Relaxed structures: K2NbCl2Br4

Hydrostatic pressure was applied to K2NbCl2Br4. The atoms and the lattice relaxed at each pressure.

K2NbCl2Br4 (C2/m), relaxed in PBEsol (VASP):
{"group": "C2/m", "cell": {"a": 12.178, "b": 7.298, "c": 7.402, "beta": 127.22}, "sites": [["Br", "8j", 0.0274, 0.2476, 0.7841], ["Cl", "4i", 0.2428, 0, 0.2899], ["K", "4i", 0.2486, 0, 0.7296], ["Nb", "2a", 0, 0, 0]]}

K2NbCl2Br4 (C2/m), at 0.5 GPa, relaxed in r2SCAN (VASP):
{"group": "C2/m", "cell": {"a": 12.127, "b": 7.364, "c": 7.487, "beta": 127.76}, "sites": [["Br", "8j", 0.03, 0.2468, 0.7877], ["Cl", "4i", 0.2453, 0, 0.2952], ["K", "4i", 0.2485, 0, 0.7279], ["Nb", "2a", 0, 0, 0]]}

K2NbCl2Br4 (C2/m), at 0.5 GPa, relaxed in PBEsol (VASP):
{"group": "C2/m", "cell": {"a": 12.027, "b": 7.232, "c": 7.343, "beta": 127.33}, "sites": [["Br", "8j", 0.0273, 0.2492, 0.7821], ["Cl", "4i", 0.2459, 0, 0.2917], ["K", "4i", 0.2485, 0, 0.7282], ["Nb", "2a", 0, 0, 0]]}

K2NbCl2Br4 (C2/m), at 1 GPa, relaxed in r2SCAN (VASP):
{"group": "C2/m", "cell": {"a": 12.009, "b": 7.308, "c": 7.439, "beta": 127.84}, "sites": [["Br", "8j", 0.03, 0.2481, 0.7864], ["Cl", "4i", 0.2477, 0, 0.2969], ["K", "4i", 0.2484, 0, 0.7267], ["Nb", "2a", 0, 0, 0]]}

K2NbCl2Br4 (C2/m), at 1 GPa, relaxed in PBEsol (VASP):
{"group": "C2/m", "cell": {"a": 11.905, "b": 7.179, "c": 7.295, "beta": 127.42}, "sites": [["Br", "8j", 0.0274, 0.2505, 0.7808], ["Cl", "4i", 0.2484, 0, 0.2936], ["K", "4i", 0.2484, 0, 0.7272], ["Nb", "2a", 0, 0, 0]]}

K2NbCl2Br4 (C2/m), at 1.5 GPa, relaxed in r2SCAN (VASP):
{"group": "C2/m", "cell": {"a": 11.909, "b": 7.258, "c": 7.398, "beta": 127.92}, "sites": [["Br", "8j", 0.0303, 0.2492, 0.7856], ["Cl", "4i", 0.2497, 0, 0.2987], ["K", "4i", 0.2483, 0, 0.7257], ["Nb", "2a", 0, 0, 0]]}

K2NbCl2Br4 (C2/m), at 1.5 GPa, relaxed in PBEsol (VASP):
{"group": "C2/m", "cell": {"a": 11.8, "b": 7.134, "c": 7.256, "beta": 127.51}, "sites": [["Br", "8j", 0.0277, 0.2515, 0.78], ["Cl", "4i", 0.2495, 0.5, 0.7045], ["K", "4i", 0.2484, 0, 0.7265], ["Nb", "2a", 0, 0, 0]]}
